Relaxed structures: Pnma NdRhO3(100) on Pca21 ZrO2(100)

2 cells of NdRhO3(100) on 3 of ZrO2(100), with [001] along [001]; the film is strained by −2.2% and −4.8% in the plane and +4.3% along its normal. The learned potential PET-MAD placed the film on the substrate, for up to three pairs of terminations. DFT then relaxed up to 6 Å on each side of the interface, with the rest of the substrate held and the rest of the film rigid, and the same atoms of each slab alone.

The interface (32 Nd, 180 O, 32 Rh and 42 Zr atoms), relaxed in r2SCAN+rVV10:
286
Lattice="0 5.0854 0 -15.1924 0 0 0 0 56" pbc="T T F"
O -15.166 3.837 6.804
O -10.102 3.837 6.804
O -5.038 3.837 6.804
O -12.683 1.144 6.986
O -7.619 1.144 6.986
O -2.555 1.144 6.986
Zr -13.976 2.555 7.753
Zr -8.912 2.555 7.753
Zr -3.848 2.555 7.753
Zr -11.362 5.036 7.909
Zr -6.298 5.036 7.909
Zr -1.234 5.036 7.909
O -12.453 3.485 8.608
O -7.389 3.485 8.608
O -2.325 3.485 8.608
O -15.096 1.267 8.865
O -10.031 1.267 8.865
O -4.967 1.267 8.865
O -15.081 3.8 9.402
O -10.017 3.8 9.402
O -4.953 3.8 9.402
O -12.427 0.863 9.731
O -7.363 0.863 9.731
O -2.299 0.863 9.731
Zr -11.341 2.543 10.35
Zr -6.277 2.543 10.35
Zr -1.213 2.543 10.35
Zr -14.003 5.065 10.638
Zr -8.939 5.065 10.638
Zr -3.875 5.065 10.638
O -12.987 3.311 11.233
O -7.923 3.311 11.233
O -2.859 3.311 11.233
O -10.306 1.264 11.652
O -5.242 1.264 11.652
O -0.178 1.264 11.652
O -10.313 3.803 11.973
O -5.248 3.803 11.973
O -0.184 3.803 11.973
O -13.018 0.709 12.444
O -7.954 0.709 12.444
O -2.889 0.709 12.444
Zr -14.013 2.551 12.98
Zr -8.949 2.551 12.98
Zr -3.885 2.551 12.98
Zr -11.308 0.008 13.304
Zr -6.244 0.008 13.304
Zr -1.179 0.008 13.304
O -12.303 3.252 13.841
O -7.239 3.252 13.841
O -2.175 3.252 13.841
O -14.998 1.272 14.368
O -9.934 1.272 14.368
O -4.869 1.272 14.368
O -14.998 3.814 14.553
O -9.934 3.814 14.553
O -4.869 3.814 14.553
O -12.303 0.709 15.08
O -7.239 0.709 15.08
O -2.175 0.709 15.08
Zr -11.308 2.551 15.616
Zr -6.244 2.551 15.616
Zr -1.179 2.551 15.616
Zr -14.013 0.008 15.94
Zr -8.949 0.008 15.94
Zr -3.885 0.008 15.94
O -13.018 3.252 16.477
O -7.954 3.252 16.477
O -2.889 3.252 16.477
O -10.323 1.272 17.004
O -5.259 1.272 17.004
O -0.195 1.272 17.004
O -10.323 3.814 17.188
O -5.259 3.814 17.188
O -0.195 3.814 17.188
O -13.018 0.709 17.716
O -7.954 0.709 17.716
O -2.889 0.709 17.716
Zr -14.013 2.551 18.252
Zr -8.949 2.551 18.252
Zr -3.885 2.551 18.252
Zr -11.308 0.008 18.576
Zr -6.244 0.008 18.576
Zr -1.179 0.008 18.576
O -12.303 3.252 19.112
O -7.239 3.252 19.112
O -2.175 3.252 19.112
O -9.908 1.219 19.614
O -15.019 1.278 19.618
O -4.886 1.315 19.658
O -15.021 3.816 19.816
O -9.942 3.744 19.876
O -4.86 3.867 19.857
O -12.319 0.744 20.282
O -2.218 0.751 20.334
O -7.209 0.684 20.373
Zr -11.305 2.468 20.904
Zr -6.2 2.591 20.924
Zr -1.229 2.573 20.875
Zr -14.03 0.024 21.152
Zr -8.854 4.955 21.205
Zr -3.902 0.103 21.272
O -12.97 3.37 21.632
O -2.911 3.345 21.714
O -7.906 3.115 21.918
O -10.198 1.133 22.206
O -0.217 1.27 22.197
O -5.223 1.403 22.335
O -5.333 3.941 22.549
O -0.223 3.885 22.455
O -10.275 3.652 22.619
O -12.883 0.927 22.792
O -7.908 0.54 22.948
O -2.81 0.811 23.038
Zr -14.082 2.522 23.292
Zr -3.762 2.753 23.538
Zr -8.914 2.188 23.577
Zr -11.349 4.994 23.729
Zr -1.15 0.083 23.993
Zr -6.12 0.228 24.038
O -12.823 3.708 24.207
O -2.098 3.381 24.407
O -10.557 1.537 24.788
O -14.775 1.496 24.877
O -4.67 1.521 24.957
O -4.482 4.202 24.969
O -7.388 1.74 25.055
O -7.472 4.226 25.326
O -15.181 4.102 25.513
O -10.76 4.17 25.582
O -1.857 0.824 25.961
Nd -13.085 3.14 26.369
Rh -3.813 0.474 26.518
Nd -5.744 2.942 26.45
Rh -15.083 0.62 26.654
Rh -11.109 0.712 26.688
Rh -7.495 0.586 26.759
O -13.133 0.281 26.898
Nd -1.696 3.18 26.9
O -5.611 0.088 27.097
O -9.306 1.113 27.074
Nd -9.334 3.378 27.223
O -3.923 2.165 27.77
O -14.746 2.336 27.826
O -11.575 2.346 27.904
O -7.149 2.177 28.043
O -3.173 4.699 28.308
O -0.228 4.842 28.492
O -7.792 4.745 28.58
O -10.975 4.863 28.55
Nd -13.181 0.837 29.195
Nd -5.527 0.739 29.306
O -1.741 2.565 29.271
O -9.388 2.707 29.511
Rh -3.605 3.127 29.604
Rh -15.087 3.179 29.666
Rh -11.294 3.212 29.732
Rh -7.467 3.138 29.769
O -5.534 3.634 29.921
O -13.197 3.759 29.952
Nd -1.759 0.429 30.148
Nd -9.375 0.497 30.157
O -14.704 1.511 30.871
O -11.651 1.526 30.888
O -7.07 1.486 30.914
O -3.987 1.514 30.866
O -7.823 4.043 31.531
O -0.226 4.043 31.531
O -10.928 4.081 31.525
O -3.331 4.081 31.525
Nd -13.155 3.004 32.22
Nd -5.559 3.004 32.22
O -9.356 1.17 32.428
O -1.76 1.17 32.428
Rh -15.064 0.638 32.716
Rh -11.266 0.638 32.716
Rh -7.467 0.638 32.716
Rh -3.67 0.638 32.716
O -13.179 0.107 33.008
O -5.583 0.107 33.008
Nd -9.374 3.359 33.21
Nd -1.778 3.359 33.21
O -14.712 2.324 33.898
O -11.611 2.281 33.911
O -7.116 2.324 33.898
O -4.015 2.281 33.911
O -7.808 4.824 34.559
O -0.212 4.824 34.559
O -10.914 4.863 34.57
O -3.318 4.863 34.57
Nd -13.175 0.819 35.259
Nd -5.579 0.819 35.259
O -9.38 2.652 35.461
O -1.784 2.652 35.461
Rh -15.065 3.184 35.755
Rh -11.267 3.182 35.752
Rh -7.469 3.184 35.755
Rh -3.67 3.182 35.752
O -13.154 3.714 36.043
O -5.558 3.714 36.043
Nd -9.36 0.466 36.247
Nd -1.764 0.466 36.247
O -14.723 1.539 36.946
O -11.618 1.497 36.938
O -7.126 1.539 36.946
O -4.022 1.497 36.938
O -7.823 4.043 37.605
O -0.226 4.043 37.605
O -10.928 4.081 37.6
O -3.331 4.081 37.6
Nd -13.155 3.004 38.295
Nd -5.559 3.004 38.295
O -9.356 1.17 38.503
O -1.76 1.17 38.503
Rh -15.064 0.638 38.791
Rh -11.266 0.638 38.791
Rh -7.467 0.638 38.791
Rh -3.67 0.638 38.791
O -13.179 0.107 39.083
O -5.583 0.107 39.083
Nd -9.374 3.359 39.285
Nd -1.778 3.359 39.285
O -14.712 2.324 39.973
O -11.611 2.281 39.986
O -7.116 2.324 39.973
O -4.015 2.281 39.986
O -7.808 4.824 40.634
O -0.212 4.824 40.634
O -10.914 4.863 40.645
O -3.318 4.863 40.645
Nd -13.175 0.819 41.334
Nd -5.579 0.819 41.334
O -9.38 2.652 41.536
O -1.784 2.652 41.536
Rh -15.065 3.184 41.829
Rh -11.267 3.182 41.827
Rh -7.469 3.184 41.829
Rh -3.67 3.182 41.827
O -13.154 3.714 42.118
O -5.558 3.714 42.118
Nd -9.36 0.466 42.322
Nd -1.764 0.466 42.322
O -14.723 1.539 43.021
O -11.618 1.497 43.013
O -7.126 1.539 43.021
O -4.022 1.497 43.013
O -7.823 4.043 43.68
O -0.226 4.043 43.68
O -10.928 4.081 43.675
O -3.331 4.081 43.675
Nd -13.169 3.032 44.39
Nd -5.573 3.032 44.39
O -9.376 1.149 44.615
O -1.779 1.149 44.615
Rh -15.064 0.629 44.932
Rh -11.283 0.633 44.929
Rh -7.468 0.629 44.932
Rh -3.687 0.633 44.929
O -13.174 0.117 45.311
O -5.578 0.117 45.311
Nd -9.376 3.37 45.386
Nd -1.78 3.37 45.386
O -14.747 2.313 46.018
O -11.595 2.317 46.021
O -7.151 2.313 46.018
O -3.998 2.317 46.021
O -10.926 4.821 46.768
O -7.822 4.82 46.769
O -3.33 4.821 46.768
O -0.226 4.82 46.769
Nd -13.171 0.706 47.711
Nd -5.574 0.706 47.711
O -9.372 2.565 47.677
O -1.776 2.565 47.677
Rh -15.01 3.008 47.88
Rh -11.333 3.005 47.88
Rh -7.414 3.008 47.88
Rh -3.737 3.005 47.88
O -13.172 3.502 48.288
O -5.576 3.502 48.288
Nd -9.371 0.428 48.544
Nd -1.775 0.428 48.544
O -14.966 1.499 49.096
O -11.374 1.497 49.096
O -7.37 1.499 49.096
O -3.778 1.497 49.096

The strained slab of Pnma NdRhO3(100) alone (32 Nd, 96 O and 32 Rh atoms), relaxed in r2SCAN+rVV10:
160
Lattice="0 5.0854 0 -15.1924 0 0 0 0 38.4" pbc="T T F"
O -11.145 3.928 7.529
O -7.596 3.926 7.529
O -3.549 3.928 7.529
O 0 3.926 7.529
Nd -13.169 2.902 8.073
Nd -5.573 2.902 8.073
O -9.37 0.94 8.293
O -1.774 0.94 8.293
Rh -15.117 0.4 8.681
Rh -11.22 0.401 8.679
Rh -7.521 0.4 8.681
Rh -3.623 0.401 8.679
Nd -9.37 3.165 8.895
Nd -1.774 3.165 8.895
O -13.168 4.972 8.949
O -5.572 4.972 8.949
O -14.678 2.223 9.79
O -11.659 2.226 9.79
O -7.082 2.223 9.79
O -4.063 2.226 9.79
O -10.925 4.834 10.521
O -7.814 4.83 10.525
O -3.329 4.834 10.521
O -0.217 4.83 10.525
Nd -13.167 0.785 11.143
Nd -5.571 0.785 11.143
O -9.373 2.598 11.23
O -1.777 2.598 11.23
Rh -15.069 3.138 11.588
Rh -11.272 3.147 11.585
Rh -7.473 3.138 11.588
Rh -3.676 3.147 11.585
O -13.172 3.689 11.898
O -5.576 3.689 11.898
Nd -9.369 0.462 12.136
Nd -1.772 0.462 12.136
O -14.696 1.492 12.814
O -11.635 1.501 12.811
O -7.1 1.492 12.814
O -4.039 1.501 12.811
O -7.827 4.016 13.46
O -0.231 4.016 13.46
O -10.932 4.055 13.455
O -3.336 4.055 13.455
Nd -13.16 2.978 14.149
Nd -5.563 2.978 14.149
O -9.361 1.143 14.357
O -1.765 1.143 14.357
Rh -15.068 0.612 14.645
Rh -11.271 0.611 14.646
Rh -7.472 0.612 14.645
Rh -3.675 0.611 14.646
O -13.184 0.08 14.938
O -5.588 0.08 14.938
Nd -9.379 3.332 15.139
Nd -1.783 3.332 15.139
O -14.717 2.297 15.827
O -11.616 2.254 15.841
O -7.121 2.297 15.827
O -4.019 2.254 15.841
O -10.919 4.836 16.5
O -7.813 4.797 16.489
O -3.322 4.836 16.5
O -0.217 4.797 16.489
Nd -13.18 0.792 17.189
Nd -5.583 0.792 17.189
O -9.385 2.625 17.391
O -1.788 2.625 17.391
Rh -15.07 3.157 17.684
Rh -11.271 3.155 17.682
Rh -7.474 3.157 17.684
Rh -3.675 3.155 17.682
O -13.159 3.687 17.973
O -5.563 3.687 17.973
Nd -9.365 0.439 18.177
Nd -1.768 0.439 18.177
O -14.727 1.513 18.875
O -11.623 1.47 18.868
O -7.131 1.513 18.875
O -4.027 1.47 18.868
O -7.827 4.016 19.535
O -0.231 4.016 19.535
O -10.932 4.055 19.529
O -3.336 4.055 19.529
Nd -13.16 2.978 20.224
Nd -5.563 2.978 20.224
O -9.361 1.143 20.432
O -1.765 1.143 20.432
Rh -15.068 0.612 20.72
Rh -11.271 0.611 20.72
Rh -7.472 0.612 20.72
Rh -3.675 0.611 20.72
O -13.184 0.08 21.013
O -5.588 0.08 21.013
Nd -9.379 3.332 21.214
Nd -1.783 3.332 21.214
O -14.717 2.297 21.902
O -11.616 2.254 21.916
O -7.121 2.297 21.902
O -4.019 2.254 21.916
O -10.919 4.836 22.574
O -7.813 4.797 22.564
O -3.322 4.836 22.574
O -0.217 4.797 22.564
Nd -13.18 0.792 23.263
Nd -5.583 0.792 23.263
O -9.385 2.625 23.465
O -1.788 2.625 23.465
Rh -15.07 3.157 23.759
Rh -11.271 3.155 23.757
Rh -7.474 3.157 23.759
Rh -3.675 3.155 23.757
O -13.159 3.687 24.048
O -5.563 3.687 24.048
Nd -9.365 0.439 24.252
Nd -1.768 0.439 24.252
O -11.623 1.47 24.942
O -4.027 1.47 24.942
O -14.727 1.513 24.95
O -7.131 1.513 24.95
O -7.827 4.016 25.61
O -0.231 4.016 25.61
O -10.932 4.055 25.604
O -3.336 4.055 25.604
Nd -13.174 3.006 26.32
Nd -5.578 3.006 26.32
O -9.38 1.122 26.544
O -1.784 1.122 26.544
Rh -15.069 0.602 26.861
Rh -11.288 0.606 26.859
Rh -7.473 0.602 26.861
Rh -3.692 0.606 26.859
O -13.179 0.09 27.241
O -5.583 0.09 27.241
Nd -9.381 3.343 27.316
Nd -1.784 3.343 27.316
O -14.752 2.286 27.948
O -7.156 2.286 27.948
O -11.599 2.29 27.95
O -4.003 2.29 27.95
O -10.931 4.794 28.698
O -7.827 4.793 28.698
O -3.335 4.794 28.698
O -0.231 4.793 28.698
Nd -13.175 0.679 29.64
Nd -5.579 0.679 29.64
O -9.377 2.538 29.606
O -1.781 2.538 29.606
Rh -15.015 2.981 29.81
Rh -11.338 2.978 29.81
Rh -7.419 2.981 29.81
Rh -3.742 2.978 29.81
O -13.177 3.475 30.218
O -5.58 3.475 30.218
Nd -9.376 0.401 30.473
Nd -1.78 0.401 30.473
O -14.971 1.472 31.026
O -11.379 1.47 31.026
O -7.375 1.472 31.026
O -3.783 1.47 31.026

The interface (32 Nd, 180 O, 32 Rh and 42 Zr atoms), relaxed in r2SCAN+rVV10:
286
Lattice="0 5.0854 0 -15.1924 0 0 0 0 56" pbc="T T F"
O -15.166 3.837 6.8
O -10.102 3.837 6.8
O -5.038 3.837 6.8
O -12.683 1.144 6.983
O -7.619 1.144 6.983
O -2.555 1.144 6.983
Zr -13.976 2.555 7.75
Zr -8.912 2.555 7.75
Zr -3.848 2.555 7.75
Zr -11.362 5.036 7.906
Zr -6.298 5.036 7.906
Zr -1.234 5.036 7.906
O -12.453 3.485 8.605
O -7.389 3.485 8.605
O -2.325 3.485 8.605
O -15.096 1.267 8.861
O -10.031 1.267 8.861
O -4.967 1.267 8.861
O -15.081 3.8 9.399
O -10.017 3.8 9.399
O -4.953 3.8 9.399
O -12.427 0.863 9.728
O -7.363 0.863 9.728
O -2.299 0.863 9.728
Zr -11.341 2.543 10.347
Zr -6.277 2.543 10.347
Zr -1.213 2.543 10.347
Zr -14.003 5.065 10.634
Zr -8.939 5.065 10.634
Zr -3.875 5.065 10.634
O -12.987 3.311 11.23
O -7.923 3.311 11.23
O -2.859 3.311 11.23
O -10.306 1.264 11.648
O -5.242 1.264 11.648
O -0.178 1.264 11.648
O -10.313 3.803 11.97
O -5.248 3.803 11.97
O -0.184 3.803 11.97
O -13.018 0.709 12.441
O -7.954 0.709 12.441
O -2.889 0.709 12.441
Zr -14.013 2.551 12.977
Zr -8.949 2.551 12.977
Zr -3.885 2.551 12.977
Zr -11.308 0.008 13.301
Zr -6.244 0.008 13.301
Zr -1.179 0.008 13.301
O -12.303 3.252 13.837
O -7.239 3.252 13.837
O -2.175 3.252 13.837
O -14.998 1.272 14.365
O -9.934 1.272 14.365
O -4.869 1.272 14.365
O -14.998 3.814 14.549
O -9.934 3.814 14.549
O -4.869 3.814 14.549
O -12.303 0.709 15.076
O -7.239 0.709 15.076
O -2.175 0.709 15.076
Zr -11.308 2.551 15.613
Zr -6.244 2.551 15.613
Zr -1.179 2.551 15.613
Zr -14.013 0.008 15.937
Zr -8.949 0.008 15.937
Zr -3.885 0.008 15.937
O -13.018 3.252 16.473
O -7.954 3.252 16.473
O -2.889 3.252 16.473
O -10.323 1.272 17
O -5.259 1.272 17
O -0.195 1.272 17
O -10.323 3.814 17.185
O -5.259 3.814 17.185
O -0.195 3.814 17.185
O -13.018 0.709 17.712
O -7.954 0.709 17.712
O -2.889 0.709 17.712
Zr -14.013 2.551 18.248
Zr -8.949 2.551 18.248
Zr -3.885 2.551 18.248
Zr -11.308 0.008 18.573
Zr -6.244 0.008 18.573
Zr -1.179 0.008 18.573
O -12.303 3.252 19.109
O -7.239 3.252 19.109
O -2.175 3.252 19.109
O -4.856 1.24 19.549
O -14.981 1.284 19.629
O -9.968 1.274 19.662
O -14.949 3.83 19.832
O -4.856 3.784 19.764
O -9.958 3.793 19.908
O -7.283 0.728 20.3
O -2.105 0.682 20.342
O -12.328 0.772 20.422
Zr -6.178 2.503 20.85
Zr -1.216 2.577 20.859
Zr -11.305 2.558 20.96
Zr -3.796 4.987 21.15
Zr -14.085 0.084 21.226
Zr -8.954 0.024 21.261
O -2.893 3.147 21.719
O -7.746 3.404 21.942
O -5.122 1.159 22.015
O -12.91 3.477 22.009
O -0.209 1.374 22.268
O -5.197 3.729 22.318
O -10.308 1.341 22.361
O -0.296 3.931 22.374
O -10.167 3.843 22.684
O -7.93 0.831 22.821
O -2.912 0.579 23.015
O -13.102 0.931 23.086
Zr -14.286 2.646 23.419
Zr -3.94 2.412 23.564
Zr -8.646 2.514 23.629
Zr -6.203 4.998 23.587
Zr -11.446 0.034 23.767
O -5.95 1.784 24.128
Zr -1.416 4.89 24.083
O -2.142 3.058 24.286
O -7.569 3.956 24.756
O -4.733 4.128 24.844
O -12.199 3.666 24.876
O -14.84 3.854 24.952
O -0.23 1.299 25.223
O -11.371 1.23 25.412
O -8.378 1.497 25.403
O -3.875 1.581 25.55
O -9.793 4.208 26.034
Nd -6.031 2.565 26.229
O -2.118 4.814 26.152
Nd -13.482 2.365 26.387
Rh -7.991 4.901 26.545
Rh -11.611 4.722 26.64
Rh -4.11 5 26.606
Rh -0.152 4.903 26.652
Nd -2.137 2.333 26.814
O -6.046 0.351 26.927
O -13.464 0.209 27.04
Nd -9.797 2.144 27.129
O -15.066 3.237 27.835
O -7.603 3.255 27.801
O -4.407 3.272 27.795
O -12.006 3.146 27.897
O -8.286 0.672 28.423
O -3.643 0.722 28.422
O -0.642 0.706 28.412
O -11.23 0.589 28.451
Nd -5.951 4.719 29.141
O -2.149 2.91 29.205
Nd -13.538 4.678 29.253
O -9.764 2.865 29.403
Rh -7.867 2.33 29.635
Rh -0.287 2.333 29.615
Rh -4.028 2.351 29.595
Rh -11.636 2.267 29.67
O -13.563 1.769 29.908
O -5.945 1.801 29.882
Nd -9.72 5.029 30.144
Nd -2.167 5.049 30.098
O -11.995 3.937 30.839
O -15.087 3.973 30.84
O -7.468 3.981 30.82
O -4.425 3.994 30.818
O -11.305 1.407 31.471
O -8.2 1.446 31.477
O -3.709 1.407 31.471
O -0.604 1.446 31.477
Nd -13.532 2.484 32.166
Nd -5.936 2.484 32.166
O -9.734 4.319 32.374
O -2.137 4.319 32.374
Rh -11.644 4.851 32.662
Rh -7.845 4.85 32.662
Rh -4.048 4.851 32.662
Rh -0.249 4.85 32.662
O -13.556 0.297 32.955
O -5.96 0.297 32.955
Nd -9.752 2.13 33.156
Nd -2.156 2.13 33.156
O -15.09 3.165 33.844
O -7.494 3.165 33.844
O -11.988 3.208 33.858
O -4.392 3.208 33.858
O -11.291 0.626 34.516
O -3.695 0.626 34.516
O -8.186 0.665 34.506
O -0.59 0.665 34.506
Nd -13.552 4.67 35.205
Nd -5.956 4.67 35.205
O -9.758 2.837 35.407
O -2.161 2.837 35.407
Rh -11.644 2.307 35.699
Rh -7.847 2.305 35.701
Rh -4.048 2.307 35.699
Rh -0.251 2.305 35.701
O -13.532 1.775 35.99
O -5.936 1.775 35.99
Nd -9.737 5.023 36.194
Nd -2.141 5.023 36.194
O -15.1 3.949 36.892
O -7.504 3.949 36.892
O -11.996 3.992 36.884
O -4.4 3.992 36.884
O -11.305 1.407 37.546
O -3.709 1.407 37.546
O -8.2 1.446 37.552
O -0.604 1.446 37.552
Nd -13.532 2.484 38.241
Nd -5.936 2.484 38.241
O -9.734 4.319 38.449
O -2.137 4.319 38.449
Rh -11.644 4.851 38.737
Rh -7.845 4.85 38.737
Rh -4.048 4.851 38.737
Rh -0.249 4.85 38.737
O -13.556 0.297 39.03
O -5.96 0.297 39.03
Nd -9.752 2.13 39.231
Nd -2.156 2.13 39.231
O -15.09 3.165 39.919
O -11.988 3.208 39.933
O -7.494 3.165 39.919
O -4.392 3.208 39.933
O -11.291 0.626 40.591
O -3.695 0.626 40.591
O -8.186 0.665 40.581
O -0.59 0.665 40.581
Nd -13.552 4.67 41.28
Nd -5.956 4.67 41.28
O -9.758 2.837 41.482
O -2.161 2.837 41.482
Rh -11.644 2.307 41.774
Rh -7.847 2.305 41.776
Rh -4.048 2.307 41.774
Rh -0.251 2.305 41.776
O -13.532 1.775 42.064
O -5.936 1.775 42.064
Nd -9.737 5.023 42.268
Nd -2.141 5.023 42.268
O -15.1 3.949 42.967
O -7.504 3.949 42.967
O -11.996 3.992 42.959
O -4.4 3.992 42.959
O -11.305 1.407 43.621
O -8.2 1.446 43.627
O -3.709 1.407 43.621
O -0.604 1.446 43.627
Nd -13.55 2.46 44.361
Nd -5.954 2.46 44.361
O -9.752 4.332 44.547
O -2.156 4.332 44.547
Rh -7.836 4.84 44.838
Rh -0.239 4.84 44.838
Rh -11.668 4.854 44.875
Rh -4.072 4.854 44.875
O -13.559 0.277 45.288
O -5.963 0.277 45.288
Nd -9.756 2.145 45.333
Nd -2.16 2.145 45.333
O -15.054 3.204 46.041
O -11.929 3.161 45.975
O -7.458 3.204 46.041
O -4.333 3.161 45.975
O -8.398 0.553 46.58
O -0.802 0.553 46.58
O -11.338 0.618 46.731
O -3.741 0.618 46.731
Nd -13.55 4.675 47.7
Nd -5.953 4.675 47.7
Rh -7.688 1.974 47.752
Rh -0.092 1.974 47.752
Rh -11.637 2.397 47.829
Rh -4.041 2.397 47.829
O -9.624 2.652 47.818
O -2.028 2.652 47.818
O -13.483 2.081 48.271
O -5.887 2.081 48.271
Nd -9.806 4.93 48.483
Nd -2.209 4.93 48.483
O -7.696 0.459 49.093
O -0.1 0.459 49.093
O -11.791 3.915 49.071
O -4.195 3.915 49.071

The strained slab of Pnma NdRhO3(100) alone (32 Nd, 96 O and 32 Rh atoms), relaxed in r2SCAN+rVV10:
160
Lattice="0 5.0854 0 -15.1924 0 0 0 0 38.4" pbc="T T F"
O -7.939 3.025 7.437
O -0.343 3.025 7.437
O -11.425 1.476 7.496
O -3.829 1.476 7.496
Nd -13.453 2.413 8.128
Nd -5.856 2.413 8.128
O -9.768 4.652 8.227
O -2.171 4.652 8.227
Rh -7.961 4.58 8.729
Rh -0.365 4.58 8.729
Rh -11.591 5.002 8.685
Rh -3.995 5.002 8.685
O -13.613 0.221 8.767
O -6.017 0.221 8.767
Nd -9.677 2.211 8.829
Nd -2.081 2.211 8.829
O -11.947 3.228 9.764
O -4.351 3.228 9.764
O -14.833 3.189 9.937
O -7.237 3.189 9.937
O -8.255 0.728 10.411
O -0.659 0.728 10.411
O -11.335 0.644 10.522
O -3.739 0.644 10.522
O -9.72 2.902 11.181
O -2.124 2.902 11.181
Nd -13.509 4.747 11.155
Nd -5.913 4.747 11.155
Rh -7.844 2.348 11.622
Rh -0.248 2.348 11.622
Rh -11.613 2.357 11.584
Rh -4.017 2.357 11.584
O -13.527 1.813 11.913
O -5.931 1.813 11.913
Nd -9.711 5.046 12.108
Nd -2.115 5.046 12.108
O -15.044 4.022 12.809
O -11.986 3.998 12.809
O -7.448 4.022 12.809
O -4.39 3.998 12.809
O -11.285 1.445 13.455
O -3.689 1.445 13.455
O -8.18 1.483 13.461
O -0.584 1.483 13.461
Nd -13.512 2.522 14.15
Nd -5.916 2.522 14.15
O -9.713 4.357 14.358
O -2.117 4.357 14.358
Rh -11.624 4.889 14.646
Rh -7.825 4.888 14.646
Rh -4.028 4.889 14.646
Rh -0.229 4.888 14.646
O -13.536 0.335 14.938
O -5.94 0.335 14.938
Nd -9.732 2.168 15.14
Nd -2.136 2.168 15.14
O -15.07 3.203 15.828
O -11.968 3.246 15.841
O -7.474 3.203 15.828
O -4.372 3.246 15.841
O -11.271 0.664 16.5
O -8.166 0.703 16.489
O -3.675 0.664 16.5
O -0.57 0.703 16.489
Nd -13.532 4.708 17.189
Nd -5.936 4.708 17.189
O -9.737 2.875 17.391
O -2.141 2.875 17.391
Rh -11.624 2.345 17.682
Rh -7.827 2.342 17.684
Rh -4.028 2.345 17.682
Rh -0.23 2.342 17.684
O -13.512 1.813 17.973
O -5.915 1.813 17.973
Nd -9.717 5.061 18.177
Nd -2.121 5.061 18.177
O -15.08 3.987 18.876
O -11.976 4.03 18.868
O -7.484 3.987 18.876
O -4.38 4.03 18.868
O -11.285 1.445 19.53
O -3.689 1.445 19.53
O -8.18 1.483 19.536
O -0.584 1.483 19.536
Nd -13.512 2.522 20.225
Nd -5.916 2.522 20.225
O -9.713 4.357 20.433
O -2.117 4.357 20.433
Rh -11.624 4.889 20.721
Rh -7.825 4.888 20.721
Rh -4.028 4.889 20.721
Rh -0.229 4.888 20.721
O -13.536 0.335 21.013
O -5.94 0.335 21.013
Nd -9.732 2.168 21.215
Nd -2.136 2.168 21.215
O -15.07 3.203 21.903
O -11.968 3.246 21.916
O -7.474 3.203 21.903
O -4.372 3.246 21.916
O -11.271 0.664 22.575
O -8.166 0.703 22.564
O -3.675 0.664 22.575
O -0.57 0.703 22.564
Nd -13.532 4.708 23.264
Nd -5.936 4.708 23.264
O -9.737 2.875 23.466
O -2.141 2.875 23.466
Rh -11.624 2.345 23.757
Rh -7.827 2.342 23.759
Rh -4.028 2.345 23.757
Rh -0.23 2.342 23.759
O -13.512 1.813 24.048
O -5.915 1.813 24.048
Nd -9.717 5.061 24.252
Nd -2.121 5.061 24.252
O -11.976 4.03 24.943
O -4.38 4.03 24.943
O -15.08 3.987 24.951
O -7.484 3.987 24.951
O -11.285 1.445 25.605
O -3.689 1.445 25.605
O -8.18 1.483 25.61
O -0.584 1.483 25.61
Nd -13.53 2.498 26.345
Nd -5.934 2.498 26.345
O -9.732 4.37 26.531
O -2.136 4.37 26.531
Rh -7.816 4.878 26.821
Rh -0.219 4.878 26.821
Rh -11.648 4.892 26.859
Rh -4.051 4.892 26.859
O -13.539 0.315 27.272
O -5.943 0.315 27.272
Nd -9.736 2.183 27.317
Nd -2.14 2.183 27.317
O -15.034 3.241 28.025
O -11.909 3.199 27.958
O -7.438 3.241 28.025
O -4.313 3.199 27.958
O -8.378 0.591 28.564
O -0.782 0.591 28.564
O -11.318 0.656 28.714
O -3.721 0.656 28.714
Rh -7.668 2.012 29.736
Rh -0.072 2.012 29.736
Nd -13.529 4.712 29.684
Nd -5.933 4.712 29.684
Rh -11.617 2.435 29.813
Rh -4.021 2.435 29.813
O -9.604 2.689 29.801
O -2.008 2.689 29.801
O -13.463 2.119 30.254
O -5.867 2.119 30.254
Nd -9.785 4.968 30.467
Nd -2.189 4.968 30.467
O -7.676 0.497 31.077
O -0.08 0.497 31.077
O -11.771 3.953 31.055
O -4.175 3.953 31.055
